Relaxed surfaces of TeEu6O12 (R-3)

Miller indices refer to the conventional cell with roughly a = 10.0 Å, c = 9.6 Å. A slab's termination, or an adsorbate's site, needn't be the most stable one. Unless it was free, the lattice is the bulk crystal's, which may come from another functional.

A (0001) slab (24 Eu, 48 O and 4 Te atoms, net moment 144 μB), relaxed in r2SCAN:
76
Lattice="9.9402 0 0 4.9701 8.6085 0 0 0 27.1263" pbc="T T F"
O 8.294 0.42 7.876
O 1.187 1.215 7.876
O 5.429 6.973 7.876
O 8.708 4.113 8.175
O 11.964 5.485 8.175
O 9.148 7.619 8.175
Eu 10.761 3.541 8.634
Eu 7.626 6.127 8.634
Eu 11.434 7.549 8.634
Te 0 0 8.792
Eu 3.397 0.966 8.973
Eu 7.405 2.459 8.973
Eu 4.108 5.184 8.973
O 5.763 0.974 9.338
O 2.932 3.131 9.338
O 6.215 4.504 9.338
O 9.497 1.594 9.901
O 13.752 7.428 9.901
O 6.572 8.196 9.901
O 10.443 4.16 10.936
O 8.321 6.093 10.936
O 11.056 6.964 10.936
O 3.688 1.18 11.274
O 7.074 2.604 11.274
O 4.148 4.824 11.274
Eu 5.79 0.688 11.782
Eu 2.671 3.25 11.782
Eu 6.449 4.67 11.782
Te 9.94 5.739 11.973
Eu 9.144 2.208 12.144
Eu 13.396 6.815 12.144
Eu 7.28 8.194 12.144
O 7.845 0.305 12.63
O 1.312 1.662 12.63
O 5.754 6.641 12.63
O 8.817 4.54 13.019
O 11.54 5.366 13.019
O 9.463 7.311 13.019
O 5.447 1.297 14.108
O 3.37 3.243 14.108
O 6.093 4.069 14.108
O 9.157 1.967 14.497
O 13.598 6.946 14.497
O 7.066 8.303 14.497
Eu 7.63 0.414 14.983
Eu 1.514 1.794 14.983
Eu 5.766 6.4 14.983
Te 4.97 2.869 15.154
Eu 8.461 3.939 15.344
Eu 12.239 5.358 15.344
Eu 9.121 7.92 15.344
O 10.762 3.784 15.852
O 7.836 6.004 15.852
O 11.222 7.428 15.852
O 3.854 1.644 16.19
O 6.589 2.516 16.19
O 4.467 4.448 16.19
O 8.338 0.413 17.225
O 1.158 1.181 17.225
O 5.414 7.015 17.225
O 8.695 4.104 17.789
O 11.979 5.478 17.789
O 9.147 7.635 17.789
Eu 10.803 3.425 18.153
Eu 7.505 6.149 18.153
Eu 11.513 7.643 18.153
Te 0 0 18.334
Eu 3.477 1.059 18.493
Eu 7.284 2.481 18.493
Eu 4.149 5.068 18.493
O 5.762 0.989 18.952
O 2.946 3.124 18.952
O 6.202 4.495 18.952
O 9.481 1.636 19.251
O 13.723 7.393 19.251
O 6.616 8.188 19.251

A (3-1-21) slab (24 Eu, 48 O and 4 Te atoms, net moment 144 μB), relaxed in r2SCAN:
76
Lattice="6.5683 0 0 -2.8601 13.5086 0 0 0 27.08" pbc="T T F"
O -0.747 9.591 8.044
O 2.568 11.288 7.967
O 2.32 7.398 8.104
O -0.81 13.166 8.242
O -0.474 5.416 8.442
O 1.853 3.929 8.541
Eu 3.54 9.395 8.64
Eu 3.567 5.734 8.78
Eu 2.989 1.564 8.933
Eu 0.24 7.785 8.919
Eu 0.424 11.344 8.886
Eu 3.702 12.951 8.993
O 4.732 3.317 9.129
Te 0.054 3.731 9.107
O 0.481 1.871 9.306
O 4.573 7.639 9.628
O 1.608 13.385 9.592
O 1.484 9.526 9.858
O -2.129 10.992 10.165
O 0.14 4.058 10.944
O 3.301 5.54 10.974
O 3.049 1.712 11.15
O 0.209 7.386 11.251
O -2.446 13.244 11.497
O -0.012 11.735 11.599
Eu 4.269 3.662 11.779
Eu 4.616 7.356 11.948
Eu 1.63 13.449 11.876
Eu 1.123 9.432 12.043
Te -1.882 11.43 12.017
Eu 1.032 1.99 12.08
Eu 1.319 5.749 12.261
O 2.788 11.156 12.426
O -1.361 9.628 12.515
O 5.42 1.994 12.723
O 2.565 7.666 12.759
O 2.306 3.804 12.972
O 5.401 5.293 13.176
O -1.692 11.873 13.904
O 1.402 13.361 14.108
O 1.143 9.5 14.321
O 1.148 1.664 14.357
O -1.499 7.537 14.565
O 0.921 6.01 14.654
Eu 2.389 11.417 14.819
Eu 5.536 1.667 15
Eu 2.585 7.734 15.037
Te -0.978 5.736 15.063
Eu -0.908 9.81 15.132
Eu 2.078 3.717 15.204
Eu -0.561 13.503 15.301
O 3.72 5.431 15.481
O -0.414 3.922 15.583
O 3.499 9.779 15.829
O 3.519 1.945 15.93
O 0.407 11.626 16.106
O 3.568 13.108 16.136
O -0.731 6.174 16.915
O 2.225 7.64 17.222
O 2.101 3.781 17.488
O -0.865 9.527 17.452
O 6.087 1.786 17.774
O 1.836 0.341 17.951
Te 3.654 13.435 17.973
Eu 3.579 2.093 18.147
Eu 0.006 4.215 18.087
Eu 3.285 5.822 18.194
Eu 3.468 9.381 18.161
Eu 0.142 11.432 18.299
Eu 0.168 7.77 18.44
O 1.855 13.236 18.539
O -2.386 11.75 18.638
O 4.518 4 18.838
O 4.455 7.575 19.036
O 1.388 9.768 18.976
O 1.14 5.878 19.113
